Relaxed structures: Zr3Rh2Ga4

Hydrostatic pressure was applied to Zr3Rh2Ga4. The atoms and the lattice relaxed at each pressure.

Zr3Rh2Ga4 (P-6), relaxed in r2SCAN (our DFT code):
{"group": "P-6", "cell": {"a": 6.937, "c": 3.709}, "sites": [["Ga", "1f", "2/3", "1/3", 0.5], ["Ga", "3k", 0.0024, 0.7441, 0.5], ["Rh", "1a", 0, 0, 0], ["Rh", "1d", "1/3", "2/3", 0.5], ["Zr", "3j", 0.0082, 0.4058, 0]]}

Zr3Rh2Ga4 (P-6), relaxed in PBEsol (Quantum ESPRESSO):
{"group": "P-6", "cell": {"a": 6.91, "c": 3.659}, "sites": [["Ga", "1f", "2/3", "1/3", 0.5], ["Ga", "3k", 0.0018, 0.7426, 0.5], ["Rh", "1a", 0, 0, 0], ["Rh", "1d", "1/3", "2/3", 0.5], ["Zr", "3j", 0.0086, 0.4057, 0]]}

Zr3Rh2Ga4 (P-6), relaxed in vdW-DF3-opt1 (Quantum ESPRESSO):
{"group": "P-6", "cell": {"a": 6.929, "c": 3.667}, "sites": [["Ga", "1f", "2/3", "1/3", 0.5], ["Ga", "3k", 0.0019, 0.7417, 0.5], ["Rh", "1a", 0, 0, 0], ["Rh", "1d", "1/3", "2/3", 0.5], ["Zr", "3j", 0.0081, 0.405, 0]]}

Zr3Rh2Ga4 (P-6), relaxed in rVV10 (our DFT code):
{"group": "P-6", "cell": {"a": 7.06, "c": 3.707}, "sites": [["Ga", "1f", "2/3", "1/3", 0.5], ["Ga", "3k", 0.0021, 0.7409, 0.5], ["Rh", "1a", 0, 0, 0], ["Rh", "1d", "1/3", "2/3", 0.5], ["Zr", "3j", 0.0076, 0.4042, 0]]}

Zr3Rh2Ga4 (P-6), relaxed in r2SCAN+SOC (our DFT code):
{"group": "P-6", "cell": {"a": 6.947, "c": 3.697}, "sites": [["Ga", "1f", "2/3", "1/3", 0.5], ["Ga", "3k", 0.0021, 0.7434, 0.5], ["Rh", "1a", 0, 0, 0], ["Rh", "1d", "1/3", "2/3", 0.5], ["Zr", "3j", 0.0081, 0.4052, 0]]}

Zr3Rh2Ga4 (P-6), relaxed in HSE06 (our DFT code):
{"group": "P-6", "cell": {"a": 6.949, "c": 3.683}, "sites": [["Ga", "1f", "2/3", "1/3", 0.5], ["Ga", "3k", 0.0022, 0.7438, 0.5], ["Rh", "1a", 0, 0, 0], ["Rh", "1d", "1/3", "2/3", 0.5], ["Zr", "3j", 0.0092, 0.4056, 0]]}

Zr3Rh2Ga4 (P-6), at 4 GPa, relaxed in r2SCAN (our DFT code):
{"group": "P-6", "cell": {"a": 6.885, "c": 3.67}, "sites": [["Ga", "1f", "2/3", "1/3", 0.5], ["Ga", "3k", 0.0013, 0.7429, 0.5], ["Rh", "1a", 0, 0, 0], ["Rh", "1d", "1/3", "2/3", 0.5], ["Zr", "3j", 0.0076, 0.4057, 0]]}

Zr3Rh2Ga4 (P-6), at 4 GPa, relaxed in PBEsol (Quantum ESPRESSO):
{"group": "P-6", "cell": {"a": 6.857, "c": 3.623}, "sites": [["Ga", "1f", "2/3", "1/3", 0.5], ["Ga", "3k", 0.0009, 0.7416, 0.5], ["Rh", "1a", 0, 0, 0], ["Rh", "1d", "1/3", "2/3", 0.5], ["Zr", "3j", 0.0078, 0.4056, 0]]}

Zr3Rh2Ga4 (P-6), at 4 GPa, relaxed in vdW-DF3-opt1 (Quantum ESPRESSO):
{"group": "P-6", "cell": {"a": 6.874, "c": 3.631}, "sites": [["Ga", "1f", "2/3", "1/3", 0.5], ["Ga", "3k", 0.0009, 0.7408, 0.5], ["Rh", "1a", 0, 0, 0], ["Rh", "1d", "1/3", "2/3", 0.5], ["Zr", "3j", 0.0074, 0.405, 0]]}

Zr3Rh2Ga4 (P-6), at 4 GPa, relaxed in rVV10 (our DFT code):
{"group": "P-6", "cell": {"a": 6.998, "c": 3.667}, "sites": [["Ga", "1f", "2/3", "1/3", 0.5], ["Ga", "3k", 0.0011, 0.7399, 0.5], ["Rh", "1a", 0, 0, 0], ["Rh", "1d", "1/3", "2/3", 0.5], ["Zr", "3j", 0.0068, 0.4041, 0]]}

Zr3Rh2Ga4 (P-6), at 4 GPa, relaxed in r2SCAN+SOC (our DFT code):
{"group": "P-6", "cell": {"a": 6.891, "c": 3.662}, "sites": [["Ga", "1f", "2/3", "1/3", 0.5], ["Ga", "3k", 0.0012, 0.7425, 0.5], ["Rh", "1a", 0, 0, 0], ["Rh", "1d", "1/3", "2/3", 0.5], ["Zr", "3j", 0.0074, 0.4053, 0]]}

Zr3Rh2Ga4 (P-6), at 4 GPa, relaxed in HSE06 (our DFT code):
{"group": "P-6", "cell": {"a": 6.893, "c": 3.65}, "sites": [["Ga", "1f", "2/3", "1/3", 0.5], ["Ga", "3k", 0.0014, 0.7429, 0.5], ["Rh", "1a", 0, 0, 0], ["Rh", "1d", "1/3", "2/3", 0.5], ["Zr", "3j", 0.0084, 0.4057, 0]]}

Zr3Rh2Ga4 (P-6), at 8 GPa, relaxed in r2SCAN (our DFT code):
{"group": "P-6", "cell": {"a": 6.836, "c": 3.636}, "sites": [["Ga", "1f", "2/3", "1/3", 0.5], ["Ga", "3k", 0.0004, 0.742, 0.5], ["Rh", "1a", 0, 0, 0], ["Rh", "1d", "1/3", "2/3", 0.5], ["Zr", "3j", 0.0069, 0.4057, 0]]}

Zr3Rh2Ga4 (P-6), at 8 GPa, relaxed in PBEsol (Quantum ESPRESSO):
{"group": "P-6", "cell": {"a": 6.809, "c": 3.591}, "sites": [["Ga", "1f", "2/3", "1/3", 0.5], ["Ga", "3k", 0.0001, 0.7407, 0.5], ["Rh", "1a", 0, 0, 0], ["Rh", "1d", "1/3", "2/3", 0.5], ["Zr", "3j", 0.0073, 0.4056, 0]]}

Zr3Rh2Ga4 (P-6), at 8 GPa, relaxed in vdW-DF3-opt1 (Quantum ESPRESSO):
{"group": "P-6", "cell": {"a": 6.827, "c": 3.598}, "sites": [["Ga", "1f", "2/3", "1/3", 0.5], ["Ga", "3k", 0.0001, 0.7399, 0.5], ["Rh", "1a", 0, 0, 0], ["Rh", "1d", "1/3", "2/3", 0.5], ["Zr", "3j", 0.0067, 0.4049, 0]]}

Zr3Rh2Ga4 (P-6), at 8 GPa, relaxed in rVV10 (our DFT code):
{"group": "P-6", "cell": {"a": 6.944, "c": 3.63}, "sites": [["Ga", "1f", "2/3", "1/3", 0.5], ["Ga", "3k", 0.0002, 0.739, 0.5], ["Rh", "1a", 0, 0, 0], ["Rh", "1d", "1/3", "2/3", 0.5], ["Zr", "3j", 0.0061, 0.404, 0]]}

Zr3Rh2Ga4 (P-6), at 8 GPa, relaxed in r2SCAN+SOC (our DFT code):
{"group": "P-6", "cell": {"a": 6.842, "c": 3.63}, "sites": [["Ga", "1f", "2/3", "1/3", 0.5], ["Ga", "3k", 0.0004, 0.7417, 0.5], ["Rh", "1a", 0, 0, 0], ["Rh", "1d", "1/3", "2/3", 0.5], ["Zr", "3j", 0.0069, 0.4053, 0]]}

Zr3Rh2Ga4 (P-6), at 8 GPa, relaxed in HSE06 (our DFT code):
{"group": "P-6", "cell": {"a": 6.843, "c": 3.619}, "sites": [["Ga", "1f", "2/3", "1/3", 0.5], ["Ga", "3k", 0.0007, 0.7422, 0.5], ["Rh", "1a", 0, 0, 0], ["Rh", "1d", "1/3", "2/3", 0.5], ["Zr", "3j", 0.0079, 0.4058, 0]]}

Zr3Rh2Ga4 (P-6), at 16 GPa, relaxed in r2SCAN (our DFT code):
{"group": "P-6", "cell": {"a": 6.752, "c": 3.579}, "sites": [["Ga", "1f", "2/3", "1/3", 0.5], ["Ga", "3k", 0.2594, 0.2585, 0.5], ["Rh", "1a", 0, 0, 0], ["Rh", "1d", "1/3", "2/3", 0.5], ["Zr", "3j", 0.0061, 0.4057, 0]]}

Zr3Rh2Ga4 (P-6), at 16 GPa, relaxed in PBEsol (Quantum ESPRESSO):
{"group": "P-6", "cell": {"a": 6.73, "c": 3.533}, "sites": [["Ga", "1f", "2/3", "1/3", 0.5], ["Ga", "3k", 0.2609, 0.2597, 0.5], ["Rh", "1a", 0, 0, 0], ["Rh", "1d", "1/3", "2/3", 0.5], ["Zr", "3j", 0.0064, 0.4053, 0]]}

Zr3Rh2Ga4 (P-6), at 16 GPa, relaxed in vdW-DF3-opt1 (Quantum ESPRESSO):
{"group": "P-6", "cell": {"a": 6.743, "c": 3.541}, "sites": [["Ga", "1f", "2/3", "1/3", 0.5], ["Ga", "3k", 0.2616, 0.2603, 0.5], ["Rh", "1a", 0, 0, 0], ["Rh", "1d", "1/3", "2/3", 0.5], ["Zr", "3j", 0.0059, 0.4049, 0]]}

Zr3Rh2Ga4 (P-6), at 16 GPa, relaxed in rVV10 (our DFT code):
{"group": "P-6", "cell": {"a": 6.856, "c": 3.565}, "sites": [["Ga", "1f", "2/3", "1/3", 0.5], ["Ga", "3k", 0.2626, 0.2615, 0.5], ["Rh", "1a", 0, 0, 0], ["Rh", "1d", "1/3", "2/3", 0.5], ["Zr", "3j", 0.0052, 0.4037, 0]]}

Zr3Rh2Ga4 (P-6), at 16 GPa, relaxed in r2SCAN+SOC (our DFT code):
{"group": "P-6", "cell": {"a": 6.756, "c": 3.574}, "sites": [["Ga", "1f", "2/3", "1/3", 0.5], ["Ga", "3k", 0.2597, 0.2587, 0.5], ["Rh", "1a", 0, 0, 0], ["Rh", "1d", "1/3", "2/3", 0.5], ["Zr", "3j", 0.0061, 0.4055, 0]]}

Zr3Rh2Ga4 (P-6), at 16 GPa, relaxed in HSE06 (our DFT code):
{"group": "P-6", "cell": {"a": 6.756, "c": 3.565}, "sites": [["Ga", "1f", "2/3", "1/3", 0.5], ["Ga", "3k", 0.259, 0.2585, 0.5], ["Rh", "1a", 0, 0, 0], ["Rh", "1d", "1/3", "2/3", 0.5], ["Zr", "3j", 0.0071, 0.406, 0]]}
